Relaxed point defects in Se2Zr2N2Zn (R3m)

Each is one defect in a periodic cell, named by the atoms that it adds and removes. Nearby atoms may have rearranged, and its site needn't be the most stable one. Unless it was free, the lattice is the bulk crystal's, which may come from another functional.

N in place of one Zn atom (N15Se14Zn6Zr14, charge +1), loosely relaxed in r2SCAN:
49
Lattice="-9.2668 -3.2101 0 -7.4134 6.4202 0 -1.8534 -1.07 -10.1788" pbc="T T T"
Zr -9.26 -3.204 -8.422
Zr -14.836 0.044 -8.437
Zr -11.116 0.001 -8.411
Zr -7.389 0.007 -8.424
Zr -3.696 0.02 -8.406
Zr -12.988 3.211 -8.439
Zr -9.282 3.205 -8.425
N -11.122 -2.128 -7.855
N -7.418 -2.13 -7.893
N -9.236 1.046 -7.894
N -12.968 1.066 -7.895
N -5.543 1.106 -7.888
N -11.121 4.29 -7.899
N -7.457 4.273 -7.892
N -9.254 -3.217 -6.1
N -11.114 0.032 -6.104
N -7.358 -0.005 -6.106
N -3.714 -0.009 -6.098
N -14.855 0.062 -6.108
N -12.982 3.208 -6.146
N -9.31 3.171 -6.112
Zr -7.407 -2.137 -5.857
Zr -9.242 1.047 -5.866
Zr -12.979 1.086 -5.863
Zr -5.551 1.114 -5.86
Zr -11.132 4.275 -5.87
Zr -7.454 4.281 -5.864
Zr -11.119 -2.131 -5.81
Se -9.344 -0.934 -3.538
Se -7.394 2.133 -3.504
Se -3.753 2.058 -3.545
Se -9.126 5.332 -3.518
Se -5.53 -1.319 -3.418
Se -14.639 2.3 -3.405
Se -11.378 2.276 -3.383
N -12.97 3.239 -2.567
Zn -9.212 -3.081 -2.332
Zn -3.626 -0.081 -2.342
Zn -11.249 0.012 -2.316
Zn -7.395 -0.038 -2.343
Zn -9.293 3.189 -2.342
Zn -5.535 3.263 -2.341
Se -9.274 -3.185 -0.012
Se -11.116 0.009 -0.007
Se -7.404 0.006 -0.022
Se -3.691 0.015 -0.021
Se -12.977 3.233 -0.033
Se -9.259 3.21 -0.016
Se -5.569 3.218 -0.023

N in place of one Zn atom (N15Se14Zn6Zr14, charge -1), loosely relaxed in r2SCAN:
49
Lattice="-9.2668 -3.2101 0 -7.4134 6.4202 0 -1.8534 -1.07 -10.1788" pbc="T T T"
Se -7.441 2.127 -10.173
Zr -9.257 -3.201 -8.376
Zr -14.849 -0.028 -8.389
Zr -11.132 -0.001 -8.42
Zr -7.44 0.021 -8.39
Zr -3.711 0.019 -8.391
Zr -12.974 3.244 -8.413
Zr -9.3 3.219 -8.409
N -11.091 -2.157 -7.872
N -7.415 -2.13 -7.878
N -12.995 1.089 -7.925
N -9.317 1.087 -7.89
N -5.564 1.082 -7.866
N -11.176 4.301 -7.886
N -7.422 4.253 -7.881
N -11.133 -0.027 -6.159
N -7.462 0.04 -6.166
N -3.677 0.032 -6.153
N -13.01 3.198 -6.157
N -9.319 3.241 -6.174
N -9.216 -3.244 -6.069
N -14.801 0.057 -6.1
Zr -11.112 -2.15 -5.808
Zr -7.398 -2.101 -5.809
Zr -12.95 1.082 -5.842
Zr -9.306 1.1 -5.796
Zr -5.579 1.092 -5.774
Zr -11.165 4.293 -5.795
Zr -7.457 4.251 -5.822
Se -5.494 -0.891 -3.876
Se -11.077 2.148 -3.705
Se -7.312 2.311 -3.648
Se -9.241 5.354 -3.555
Se -9.154 -1.046 -3.501
Se -3.629 2.167 -3.544
Se -14.501 2.346 -3.044
Zn -9.281 -3.269 -2.368
Zn -3.749 -0.029 -2.413
Zn -11.042 0.081 -2.404
Zn -9.266 3.121 -2.416
Zn -5.491 3.218 -2.333
Zn -7.127 -1.143 -2.026
N -13.527 3.566 -1.882
Se -3.745 0.004 -0.062
Se -13.063 3.149 -0.084
Se -9.297 3.233 -0.064
Se -9.288 -3.181 -0.003
Se -11.13 -0.004 -0.044
Se -7.409 0.051 -0.041

N in place of one Zn atom (N15Se14Zn6Zr14, charge -3), relaxed in r2SCAN:
49
Lattice="-9.2668 -3.2101 0 -7.4134 6.4202 0 -1.8534 -1.07 -10.1788" pbc="T T T"
Se -14.841 2.052 -10.093
Zr -14.912 -0.063 -8.369
Zr -11.197 0.034 -8.36
Zr -7.549 0.006 -8.367
Zr -3.7 0.039 -8.365
Zr -13.012 3.235 -8.365
Zr -9.327 3.235 -8.378
Zr -9.317 -3.22 -8.346
N -11.148 -2.112 -7.871
N -7.435 -2.105 -7.882
N -5.63 0.99 -7.93
N -13.061 1.081 -7.896
N -9.375 1.101 -7.863
N -7.463 4.219 -7.85
N -11.177 4.342 -7.906
N -9.301 -3.22 -6.18
N -7.531 0.02 -6.186
N -3.712 0.059 -6.167
N -5.589 3.141 -6.165
N -13 3.223 -6.174
N -11.209 0.001 -6.129
N -9.353 3.218 -6.148
Zr -11.134 -2.137 -5.778
Zr -7.46 -2.135 -5.791
Zr -5.633 1.037 -5.825
Zr -13.047 1.086 -5.794
Zr -7.459 4.236 -5.752
Zr -11.158 4.309 -5.768
Zr -9.359 1.084 -5.736
Se -5.589 -0.943 -3.9
Se -14.905 2.042 -3.858
Se -11.187 2.131 -3.659
Se -9.208 5.316 -3.67
Se -9.272 -1.162 -3.637
Se -7.474 2.101 -3.645
Se -3.727 2.197 -3.516
Zn -3.597 -0.028 -2.624
Zn -9.345 3.171 -2.45
Zn -11.007 0.029 -2.43
Zn -5.687 3.245 -2.443
Zn -7.958 -2.735 -2.025
N -13.466 3.699 -1.597
Zn -5.845 -0.826 -1.385
Se -3.804 -0.057 -0.221
Se -11.178 -0.01 -0.059
Se -0.06 -0.011 -0.064
Se -9.346 3.224 -0.068
Se -5.645 3.219 -0.075
Se -7.568 0.036 -0.034

N in place of one Zr atom (N15Se14Zn7Zr13, charge +1), loosely relaxed in r2SCAN:
49
Lattice="-9.2668 -3.2101 0 -7.4134 6.4202 0 -1.8534 -1.07 -10.1788" pbc="T T T"
Se -14.818 2.13 -10.178
Zr -9.232 -3.286 -8.434
Zr -14.821 -0.026 -8.433
Zr -7.478 0.039 -8.353
Zr -3.652 0 -8.392
Zr -9.244 3.261 -8.375
Zr -11.144 -0.074 -8.34
N -11.068 -2.157 -7.879
N -12.974 0.786 -7.859
N -5.62 0.97 -7.933
N -9.312 1.084 -7.893
N -7.395 4.287 -7.86
N -10.868 4.437 -7.83
N -7.225 -2.178 -7.635
N -13.492 3.595 -7.576
N -13.127 3.302 -6.257
N -9.213 -3.181 -6.119
N -11.115 -0.032 -6.085
N -7.485 -0.008 -6.104
N -3.714 0.075 -6.117
N -5.607 3.142 -6.108
N -9.231 3.194 -6.098
Zr -13.006 0.996 -5.913
Zr -11.057 4.33 -5.88
Zr -11.111 -2.147 -5.807
Zr -5.584 1.039 -5.844
Zr -9.309 1.087 -5.806
Zr -7.4 4.264 -5.795
Zr -7.565 -2.064 -5.488
Se -9.228 5.396 -3.679
Se -5.551 -1.069 -3.558
Se -14.842 2.119 -3.591
Se -11.191 2.21 -3.644
Se -9.284 -1.034 -3.472
Se -3.74 2.121 -3.511
Se -7.503 2.164 -3.468
Zn -9.261 -3.223 -2.363
Zn -3.624 -0.008 -2.382
Zn -11.209 0.11 -2.414
Zn -5.603 3.182 -2.366
Zn -9.348 3.296 -2.373
Zn -7.363 0.025 -2.343
Zn -13.052 3.186 -2.293
Se -3.367 -0.493 -0.095
Se -11.101 -0.011 -0.092
Se -9.61 3.767 -0.072
Se -9.183 -3.17 -0.036
Se -7.351 0.006 -0.001
Se -5.577 3.154 -0.044

N in place of one Zr atom (N15Se14Zn7Zr13, charge +3), loosely relaxed in r2SCAN:
49
Lattice="-9.2668 -3.2101 0 -7.4134 6.4202 0 -1.8534 -1.07 -10.1788" pbc="T T T"
Se -9.198 -1.101 -10.12
Zr -14.746 -0.112 -8.367
Zr -3.587 -0.06 -8.378
Zr -7.434 0.027 -8.358
Zr -9.22 -3.215 -8.314
Zr -11.091 -0.114 -8.296
Zr -9.087 3.251 -8.3
N -12.935 0.79 -7.87
N -5.546 0.932 -7.909
N -9.294 1.102 -7.892
N -10.818 4.335 -7.898
N -11.047 -2.207 -7.843
N -16.526 1.117 -7.849
N -7.239 -2.2 -7.643
N -13.505 3.556 -7.564
N -13.118 3.317 -6.269
N -9.212 -3.175 -6.082
N -11.084 -0.063 -6.09
N -7.461 0.006 -6.097
N -3.669 -0.02 -6.127
N -5.558 3.09 -6.103
N -9.129 3.213 -6.099
Zr -12.964 0.978 -5.896
Zr -11.014 4.276 -5.921
Zr -5.533 0.988 -5.834
Zr -9.273 1.084 -5.797
Zr -7.319 4.263 -5.763
Zr -11.103 -2.172 -5.748
Zr -7.556 -2.042 -5.476
Se -11.201 2.155 -3.754
Se -5.596 -0.996 -3.559
Se -14.865 2.105 -3.608
Se -3.77 2.197 -3.58
Se -9.236 5.411 -3.611
Se -9.285 -1.021 -3.477
Se -7.635 2.227 -3.287
Zn -13.031 3.221 -2.551
Zn -3.665 0.084 -2.504
Zn -9.262 -3.181 -2.36
Zn -11.209 0.064 -2.406
Zn -5.648 3.164 -2.353
Zn -9.579 3.354 -2.354
Zn -7.409 0.056 -2.281
Se -3.498 -0.165 -0.16
Se -12.829 3.133 -0.185
Se -11.026 -0.034 -0.084
Se -10.557 3.882 -0.102
Se -5.499 3.149 -0.019
Se -16.47 3.152 -0.048

N in place of one Zr atom (N15Se14Zn7Zr13, charge -1), loosely relaxed in r2SCAN:
49
Lattice="-9.2668 -3.2101 0 -7.4134 6.4202 0 -1.8534 -1.07 -10.1788" pbc="T T T"
Se -11.12 2.193 -10.172
Se -7.442 2.157 -10.168
Se -12.991 -1.066 -10.142
Se -1.946 -1.095 -10.085
Zr -13.148 3.133 -8.576
Zr -9.307 -3.182 -8.365
Zr -14.839 -0.013 -8.361
Zr -11.151 -0.003 -8.37
Zr -7.47 -0.015 -8.386
Zr -3.747 0.06 -8.269
Zr -9.169 3.174 -8.259
N -7.43 -2.153 -7.898
N -11.115 -2.127 -7.857
N -9.33 1.028 -7.865
N -16.592 1.131 -7.863
N -13.012 1.102 -7.851
N -5.669 1.063 -7.862
N -11.312 4.134 -7.625
N -11.607 3.694 -6.415
N -12.884 3.263 -6.272
N -3.747 0.291 -6.163
N -8.909 3.039 -6.168
N -9.254 -3.151 -6.107
N -7.493 -0.069 -6.105
N -14.782 -0.016 -6.083
N -11.185 -0.002 -6.095
Zr -11.158 -2.126 -5.779
Zr -7.43 -2.135 -5.829
Zr -12.957 1.023 -5.778
Zr -9.26 1.065 -5.78
Zr -5.586 1.071 -5.792
Zr -7.353 4.287 -5.775
Se -5.553 -1.011 -3.583
Se -14.795 2.172 -3.556
Se -9.21 5.373 -3.557
Se -9.247 -1.086 -3.465
Se -11.065 2.092 -3.543
Se -7.388 2.146 -3.464
Se -3.676 2.167 -3.445
Zn -12.882 3.271 -2.471
Zn -7.341 -0.024 -2.352
Zn -3.669 -0.035 -2.377
Zn -9.271 3.256 -2.364
Zn -9.311 -3.242 -2.285
Zn -11.078 0.051 -2.306
Zn -5.539 3.233 -2.336
Se -13.078 3.19 -0.118
Se -7.453 0.012 -0.022
Se -3.696 0.028 -0.012

N in place of one Zr atom (N15Se14Zn7Zr13, charge -3), loosely relaxed in r2SCAN:
49
Lattice="-9.2668 -3.2101 0 -7.4134 6.4202 0 -1.8534 -1.07 -10.1788" pbc="T T T"
Se -12.987 -1.155 -10.141
Se -7.458 2.143 -10.139
Se -9.338 5.288 -10.087
Zr -13.004 3.162 -8.47
Zr -9.295 -3.226 -8.357
Zr -14.844 -0.031 -8.381
Zr -11.124 -0.038 -8.388
Zr -7.446 -0.041 -8.375
Zr -3.741 -0.008 -8.217
Zr -9.276 3.179 -8.196
N -11.087 -2.156 -7.867
N -7.51 -2.159 -7.911
N -12.965 0.994 -7.934
N -9.3 1.014 -7.87
N -5.646 1.059 -7.866
N -7.368 4.298 -7.86
N -11.2 4.162 -7.695
N -12.35 4.345 -6.803
N -12.887 3.157 -6.191
N -9.231 -3.192 -6.088
N -14.793 0.006 -6.102
N -11.134 -0.004 -6.114
N -7.461 -0.048 -6.105
N -3.697 0.373 -6.122
N -8.967 3.037 -6.106
Zr -7.384 -2.151 -5.869
Zr -12.922 1.08 -5.88
Zr -11.119 -2.109 -5.785
Zr -9.241 1.054 -5.79
Zr -5.556 1.08 -5.803
Zr -7.369 4.261 -5.788
Se -5.521 -1.05 -3.557
Se -9.233 -1.082 -3.468
Se -11.05 2.108 -3.517
Se -14.789 2.166 -3.52
Se -9.219 5.367 -3.509
Se -7.339 2.163 -3.449
Se -3.657 2.186 -3.419
Zn -7.317 -0.015 -2.36
Zn -3.676 -0.011 -2.358
Zn -12.873 3.239 -2.422
Zn -9.258 3.229 -2.354
Zn -9.285 -3.248 -2.269
Zn -11.061 0.059 -2.286
Zn -5.495 3.251 -2.284
Se -13.027 3.17 -0.076
Se -7.447 -0.03 -0.031
Se -3.724 -0.01 0
Se -9.266 3.19 -0.011

N in place of one Zr atom (N15Se14Zn7Zr13, charge -5), loosely relaxed in r2SCAN:
49
Lattice="-9.2668 -3.2101 0 -7.4134 6.4202 0 -1.8534 -1.07 -10.1788" pbc="T T T"
Se -12.984 -1.112 -10.16
Se -1.903 -1.081 -10.162
Se -11.131 2.158 -10.164
Se -5.553 -1.093 -10.15
Se -7.462 2.143 -10.143
Zr -9.304 -3.23 -8.363
Zr -14.83 0.003 -8.375
Zr -11.149 -0.009 -8.353
Zr -7.474 -0.044 -8.359
Zr -3.706 -0.013 -8.267
Zr -9.258 3.233 -8.272
Zr -12.905 3.232 -8.198
N -7.434 -2.167 -7.886
N -11.075 -2.077 -7.907
N -9.317 0.934 -7.894
N -12.981 1.029 -7.87
N -16.573 1.09 -7.91
N -5.727 1.101 -7.892
N -11.135 4.256 -7.664
N -9.988 4.931 -7.204
N -9.312 -3.219 -6.123
N -7.47 -0.104 -6.099
N -11.181 -0.036 -6.078
N -3.844 0.515 -6.117
N -8.856 2.849 -6.131
N -13.263 3.009 -6.092
N -5.602 3.235 -6.075
Zr -11.206 -2.158 -5.857
Zr -7.462 4.254 -5.855
Zr -7.471 -2.238 -5.811
Zr -9.264 0.935 -5.812
Zr -13.029 1.017 -5.796
Zr -5.696 1.134 -5.84
Se -5.547 -1.078 -3.556
Se -9.28 -1.095 -3.472
Se -11.111 2.118 -3.526
Se -9.294 5.349 -3.541
Se -14.873 2.141 -3.421
Se -7.403 2.113 -3.392
Se -3.704 2.176 -3.367
Zn -12.949 3.221 -2.361
Zn -9.377 -3.264 -2.297
Zn -7.347 -0.08 -2.349
Zn -3.73 -0.032 -2.317
Zn -11.101 0.069 -2.296
Zn -9.309 3.23 -2.333
Zn -5.576 3.217 -2.272
Se -7.457 -0.037 -0.035
Se -12.947 3.225 -0.028

N in place of one Zr atom (N15Se14Zn7Zr13, charge +2, atomic moments summing to 0.8 μB), loosely relaxed in r2SCAN:
49
Lattice="-9.2668 -3.2101 0 -7.4134 6.4202 0 -1.8534 -1.07 -10.1788" pbc="T T T"
Se -9.214 -1.079 -10.119
Zr -14.749 -0.12 -8.363
Zr -3.571 -0.059 -8.371
Zr -9.191 -3.21 -8.281
Zr -11.09 -0.113 -8.286
Zr -7.417 -0.004 -8.319
Zr -9.08 3.244 -8.296
N -12.94 0.776 -7.878
N -5.528 0.931 -7.898
N -9.301 1.104 -7.883
N -10.797 4.34 -7.908
N -11.047 -2.198 -7.832
N -16.522 1.104 -7.841
N -7.306 -2.155 -7.714
N -13.496 3.568 -7.646
N -13.108 3.303 -6.278
N -9.238 -3.198 -6.069
N -11.091 -0.053 -6.079
N -7.448 0.04 -6.079
N -3.667 -0.026 -6.119
N -5.56 3.096 -6.095
N -9.143 3.21 -6.093
Zr -12.978 1.011 -5.904
Zr -11.048 4.271 -5.933
Zr -5.528 1 -5.825
Zr -9.272 1.083 -5.795
Zr -7.335 4.262 -5.758
Zr -11.103 -2.169 -5.741
Zr -7.5 -2.074 -5.586
Se -11.2 2.152 -3.732
Se -14.867 2.105 -3.609
Se -3.771 2.196 -3.572
Se -9.24 5.409 -3.598
Se -9.263 -1.041 -3.506
Se -5.611 -0.992 -3.548
Se -7.632 2.239 -3.271
Zn -3.677 0.078 -2.502
Zn -13.04 3.226 -2.547
Zn -9.26 -3.184 -2.359
Zn -11.178 0.033 -2.417
Zn -7.426 0.06 -2.275
Zn -5.637 3.191 -2.343
Zn -9.582 3.36 -2.336
Se -3.507 -0.168 -0.157
Se -12.855 3.144 -0.178
Se -11.028 -0.043 -0.09
Se -16.448 3.151 -0.052
Se -10.559 3.873 -0.092
Se -5.485 3.129 -0.015

N in place of one Zr atom (N15Se14Zn7Zr13, charge -2, atomic moments summing to 0.7 μB), loosely relaxed in r2SCAN:
49
Lattice="-9.2668 -3.2101 0 -7.4134 6.4202 0 -1.8534 -1.07 -10.1788" pbc="T T T"
Se -5.567 -1.049 -10.177
Se -7.443 2.164 -10.175
Se -13.005 -1.122 -10.145
Se -9.357 5.317 -10.069
Zr -13.095 3.183 -8.511
Zr -9.306 -3.189 -8.359
Zr -14.832 -0.001 -8.369
Zr -11.16 -0.012 -8.377
Zr -7.471 0.001 -8.384
Zr -9.204 3.178 -8.262
Zr -3.766 0.014 -8.206
N -11.13 -2.15 -7.856
N -7.449 -2.12 -7.915
N -9.33 1.033 -7.886
N -16.593 1.132 -7.878
N -13.009 1.072 -7.894
N -5.66 1.072 -7.854
N -11.263 4.125 -7.65
N -11.629 3.272 -6.586
N -8.896 3.067 -6.168
N -12.965 3.305 -6.218
N -9.26 -3.158 -6.108
N -14.756 0.015 -6.085
N -11.167 -0.019 -6.109
N -7.497 -0.027 -6.107
N -3.759 0.283 -6.123
Zr -11.16 -2.126 -5.782
Zr -7.417 -2.104 -5.846
Zr -12.922 1.085 -5.835
Zr -9.281 1.103 -5.808
Zr -5.586 1.099 -5.786
Zr -7.337 4.293 -5.797
Se -5.532 -1.007 -3.561
Se -9.248 -1.069 -3.461
Se -11.073 2.117 -3.534
Se -14.802 2.201 -3.531
Se -7.374 2.161 -3.46
Se -9.215 5.385 -3.519
Se -3.672 2.186 -3.439
Zn -7.338 -0.012 -2.352
Zn -3.667 0.003 -2.361
Zn -12.881 3.283 -2.441
Zn -9.273 3.253 -2.363
Zn -9.301 -3.215 -2.26
Zn -11.08 0.068 -2.297
Zn -5.531 3.265 -2.341
Se -13.057 3.191 -0.1
Se -7.468 -0.003 -0.02
Se -9.276 3.227 -0.009

N in place of one Zr atom (N15Se14Zn7Zr13, charge -4, atomic moments summing to 0.7 μB), loosely relaxed in r2SCAN:
49
Lattice="-9.2668 -3.2101 0 -7.4134 6.4202 0 -1.8534 -1.07 -10.1788" pbc="T T T"
Se -12.988 -1.092 -10.158
Se -11.129 2.158 -10.16
Se -5.563 -1.093 -10.141
Se -7.444 2.128 -10.149
Se -9.315 5.327 -10.148
Zr -9.317 -3.222 -8.357
Zr -7.461 -0.052 -8.351
Zr -14.838 -0.002 -8.364
Zr -11.14 -0.006 -8.351
Zr -3.743 0.078 -8.262
Zr -9.201 3.146 -8.27
Zr -13.008 3.177 -8.256
N -7.477 -2.168 -7.886
N -11.093 -2.078 -7.883
N -9.295 0.939 -7.881
N -12.989 1.002 -7.872
N -16.592 1.091 -7.888
N -5.711 1.104 -7.871
N -11.221 4.211 -7.707
N -10.116 4.853 -7.372
N -9.326 -3.224 -6.104
N -7.453 -0.094 -6.093
N -11.163 -0.004 -6.076
N -3.803 0.474 -6.111
N -8.875 2.897 -6.125
N -13.271 3.019 -6.129
N -5.581 3.221 -6.063
Zr -7.474 -2.228 -5.804
Zr -11.18 -2.109 -5.817
Zr -13.015 1.035 -5.792
Zr -9.246 0.963 -5.793
Zr -5.658 1.115 -5.808
Zr -7.417 4.25 -5.822
Se -5.539 -1.073 -3.552
Se -9.276 -1.086 -3.481
Se -11.098 2.121 -3.521
Se -9.274 5.357 -3.536
Se -7.396 2.119 -3.401
Se -14.858 2.155 -3.419
Se -3.696 2.169 -3.372
Zn -7.344 -0.075 -2.353
Zn -12.925 3.229 -2.367
Zn -9.351 -3.243 -2.288
Zn -3.713 -0.037 -2.313
Zn -11.095 0.067 -2.299
Zn -9.296 3.237 -2.333
Zn -5.567 3.226 -2.287
Se -7.451 -0.029 -0.031
Se -12.983 3.215 -0.025

Se in place of one N atom (N13Se15Zn7Zr14, charge +1), loosely relaxed in r2SCAN:
49
Lattice="-9.2668 -3.2101 0 -7.4134 6.4202 0 -1.8534 -1.07 -10.1788" pbc="T T T"
Zr -12.977 3.219 -8.54
Zr -9.277 -3.209 -8.421
Zr -14.821 -0.038 -8.427
Zr -11.122 -0.002 -8.418
Zr -7.452 0.022 -8.416
Zr -3.702 0.014 -8.421
Zr -9.234 3.239 -8.416
N -11.119 -2.14 -7.891
N -5.589 1.007 -7.879
N -16.607 1.081 -7.883
N -9.316 1.125 -7.872
N -7.459 -2.109 -7.848
N -12.982 1.016 -7.841
N -11.072 4.31 -7.847
N -9.343 -3.23 -6.126
N -11.071 -0.059 -6.122
N -7.53 0.072 -6.129
N -3.689 0.08 -6.128
N -5.574 3.073 -6.13
N -9.15 3.271 -6.131
Se -12.974 3.21 -5.883
Zr -11.12 -2.144 -5.813
Zr -7.728 -1.972 -5.783
Zr -12.973 0.711 -5.781
Zr -5.62 0.995 -5.82
Zr -9.309 1.151 -5.815
Zr -7.328 4.27 -5.821
Zr -10.819 4.466 -5.784
Se -7.41 2.152 -3.557
Se -9.261 -1.067 -3.514
Se -5.562 -1.02 -3.498
Se -14.848 2.091 -3.499
Se -11.05 2.123 -3.498
Se -3.7 2.132 -3.517
Se -9.245 5.361 -3.527
Zn -12.955 3.202 -2.402
Zn -9.229 -3.21 -2.346
Zn -11.13 0.005 -2.347
Zn -7.405 0.048 -2.344
Zn -3.691 -0.019 -2.345
Zn -9.234 3.202 -2.341
Zn -5.584 3.186 -2.34
Se -9.26 -3.2 -0.024
Se -11.118 -0.003 -0.025
Se -7.428 0.01 -0.021
Se -3.716 0.019 -0.019
Se -12.979 3.214 -0.05
Se -9.256 3.234 -0.015
Se -5.565 3.217 -0.02

Se in place of one Zr atom (N14Se15Zn7Zr13, charge -2), loosely relaxed in r2SCAN:
49
Lattice="-9.2668 -3.2101 0 -7.4134 6.4202 0 -1.8534 -1.07 -10.1788" pbc="T T T"
Se -1.865 -1.066 -10.152
Se -11.142 2.147 -10.161
Se -5.551 -1.098 -10.143
Zr -9.262 -3.208 -8.397
Zr -14.847 0.002 -8.396
Zr -11.129 -0.033 -8.387
Zr -7.441 -0.027 -8.389
Zr -3.745 0.069 -8.357
Zr -9.237 3.154 -8.426
Zr -13.007 3.168 -8.28
N -11.099 -2.17 -7.897
N -7.423 -2.134 -7.89
N -12.98 0.981 -7.892
N -9.298 1.018 -7.889
N -5.666 1.1 -7.902
N -7.428 4.286 -7.895
N -11.035 4.311 -7.81
N -3.807 0.315 -6.174
N -13.194 3.025 -6.178
N -9.23 -3.202 -6.119
N -11.134 -0.064 -6.119
N -7.465 -0.028 -6.124
N -9.168 3.04 -6.139
N -5.616 3.227 -6.117
Se -10.398 4.538 -6.024
Zr -11.153 -2.186 -5.835
Zr -7.398 -2.185 -5.807
Zr -13.014 1.031 -5.819
Zr -9.305 0.972 -5.811
Zr -5.646 1.105 -5.821
Zr -7.446 4.316 -5.843
Se -9.273 -1.072 -3.515
Se -5.557 -1.05 -3.534
Se -14.813 2.148 -3.484
Se -11.108 2.112 -3.528
Se -7.423 2.15 -3.495
Se -3.715 2.15 -3.474
Se -9.206 5.397 -3.372
Zn -7.375 -0.03 -2.363
Zn -12.916 3.236 -2.387
Zn -5.57 3.223 -2.353
Zn -9.212 -3.188 -2.286
Zn -11.123 0.042 -2.345
Zn -3.723 -0.013 -2.318
Zn -9.314 3.217 -2.341
Se -11.141 -0.02 -0.011
Se -7.436 -0.011 -0.032
Se -12.967 3.209 -0.025
Se -5.575 3.198 -0.026

Se in place of one Zr atom (N14Se15Zn7Zr13, charge -4), loosely relaxed in r2SCAN:
49
Lattice="-9.2668 -3.2101 0 -7.4134 6.4202 0 -1.8534 -1.07 -10.1788" pbc="T T T"
Se -14.792 2.203 -10.163
Se -13.016 -1.043 -10.11
Se -11.111 2.159 -10.132
Se -7.506 2.23 -10.144
Zr -9.242 -3.179 -8.379
Zr -14.88 0.033 -8.369
Zr -11.128 -0.021 -8.357
Zr -7.477 0.044 -8.378
Zr -3.74 0.098 -8.359
Zr -12.886 3.305 -8.344
Zr -9.408 3.314 -8.277
N -11.164 4.555 -8.208
N -11.037 -2.143 -7.889
N -7.416 -2.073 -7.899
N -12.984 0.997 -7.874
N -9.327 1.029 -7.869
N -5.704 1.124 -7.895
N -7.411 4.344 -7.873
N -3.759 0.367 -6.159
N -9.233 -3.2 -6.106
N -11.136 -0.101 -6.074
N -7.48 0.01 -6.101
N -13.214 3.106 -6.13
N -9.011 3.098 -6.095
N -5.581 3.22 -6.103
Se -11.211 3.169 -5.967
Zr -11.156 -2.174 -5.821
Zr -7.442 -2.114 -5.838
Zr -12.953 1 -5.847
Zr -9.32 1.039 -5.812
Zr -5.597 1.101 -5.841
Zr -7.384 4.296 -5.813
Se -5.545 -1.107 -3.589
Se -9.225 -1.084 -3.518
Se -14.776 2.122 -3.47
Se -3.68 2.181 -3.45
Se -9.231 5.354 -3.534
Se -7.355 2.133 -3.439
Se -11.013 1.998 -3.106
Zn -9.255 -3.255 -2.35
Zn -7.314 -0.053 -2.356
Zn -3.722 -0.025 -2.427
Zn -12.901 3.224 -2.336
Zn -5.526 3.217 -2.277
Zn -9.201 3.266 -2.293
Zn -11.061 -0.169 -2.213
Se -3.801 0.083 -0.106
Se -9.217 -3.145 -0.044
Se -7.45 0.029 -0.037

Se in place of one Zr atom (N14Se15Zn7Zr13, charge -3, atomic moments summing to 0.7 μB), loosely relaxed in r2SCAN:
49
Lattice="-9.2668 -3.2101 0 -7.4134 6.4202 0 -1.8534 -1.07 -10.1788" pbc="T T T"
Se -11.111 2.144 -10.17
Se -7.457 2.192 -10.153
Se -12.999 -1.083 -10.116
Zr -9.255 -3.186 -8.381
Zr -14.846 0.022 -8.375
Zr -11.126 -0.015 -8.372
Zr -7.461 0.03 -8.377
Zr -12.958 3.256 -8.381
Zr -3.73 0.063 -8.306
Zr -9.299 3.262 -8.333
N -11.138 4.398 -8.074
N -11.062 -2.146 -7.882
N -7.427 -2.086 -7.892
N -12.969 1.044 -7.882
N -16.639 1.124 -7.884
N -9.322 1.058 -7.883
N -5.676 1.104 -7.885
N -3.755 0.321 -6.162
N -9.249 -3.194 -6.111
N -11.134 -0.071 -6.092
N -14.809 0.01 -6.108
N -7.496 0.018 -6.108
N -13.199 3.149 -6.124
N -9.006 3.14 -6.129
Se -11.22 3.323 -5.946
Zr -11.161 -2.156 -5.809
Zr -7.459 -2.102 -5.818
Zr -12.945 1.039 -5.841
Zr -9.316 1.086 -5.822
Zr -5.59 1.096 -5.824
Zr -7.363 4.304 -5.812
Se -5.563 -1.075 -3.557
Se -9.24 -1.089 -3.508
Se -14.797 2.134 -3.473
Se -7.37 2.147 -3.471
Se -3.705 2.16 -3.452
Se -9.238 5.369 -3.525
Se -11.057 1.998 -3.219
Zn -7.349 -0.023 -2.355
Zn -3.713 -0.037 -2.376
Zn -12.91 3.236 -2.35
Zn -9.273 -3.251 -2.321
Zn -5.546 3.226 -2.292
Zn -9.231 3.256 -2.334
Zn -11.093 -0.136 -2.238
Se -9.252 -3.163 -0.001
Se -7.443 0.026 -0.026
Se -3.749 0.043 -0.039
Se -12.958 3.247 -0.003

Zn in place of one N atom (N13Se14Zn8Zr14, charge +1), relaxed in r2SCAN:
49
Lattice="-9.2668 -3.2101 0 -7.4134 6.4202 0 -1.8534 -1.07 -10.1788" pbc="T T T"
Se -12.966 -1.052 -10.172
Se -9.246 -1.091 -10.164
Se -5.564 -1.099 -10.177
Se -1.869 -1.075 -10.171
Se -14.844 2.123 -10.167
Zr -9.264 -3.224 -8.371
Zr -14.855 -0.027 -8.393
Zr -11.088 -0.007 -8.389
Zr -7.402 -0.005 -8.396
Zr -3.718 -0.001 -8.393
Zr -12.979 3.152 -8.443
Zr -9.283 3.214 -8.384
N -11.099 -2.156 -7.898
N -5.575 1.019 -7.897
N -9.249 1.106 -7.891
N -7.425 4.283 -7.882
N -7.331 -2.191 -7.779
N -12.984 1.064 -7.804
N -11.216 4.234 -7.789
N -9.305 -3.219 -6.108
N -10.982 -0.028 -6.124
N -7.447 0.048 -6.128
N -3.684 0.033 -6.13
N -5.698 3.107 -6.135
N -9.245 3.234 -6.113
Zr -11.118 -2.136 -5.843
Zr -7.63 -1.993 -5.774
Zr -12.97 0.504 -5.82
Zr -5.571 1.025 -5.837
Zr -9.248 1.11 -5.832
Zr -7.419 4.27 -5.821
Zr -10.935 4.431 -5.781
Zn -12.983 2.943 -5.036
Se -9.265 -0.968 -3.488
Se -5.561 -0.998 -3.495
Se -14.851 2.203 -3.53
Se -11.109 2.218 -3.513
Se -7.424 2.188 -3.514
Se -9.223 5.43 -3.513
Se -3.694 2.142 -3.449
Zn -9.273 -3.068 -2.303
Zn -11.145 0.039 -2.307
Zn -3.679 -0.01 -2.304
Zn -7.412 0.089 -2.3
Zn -5.557 3.211 -2.349
Zn -12.977 3.29 -2.269
Zn -9.204 3.316 -2.332
Se -9.273 3.2 -0.017
Se -5.584 3.213 -0.025
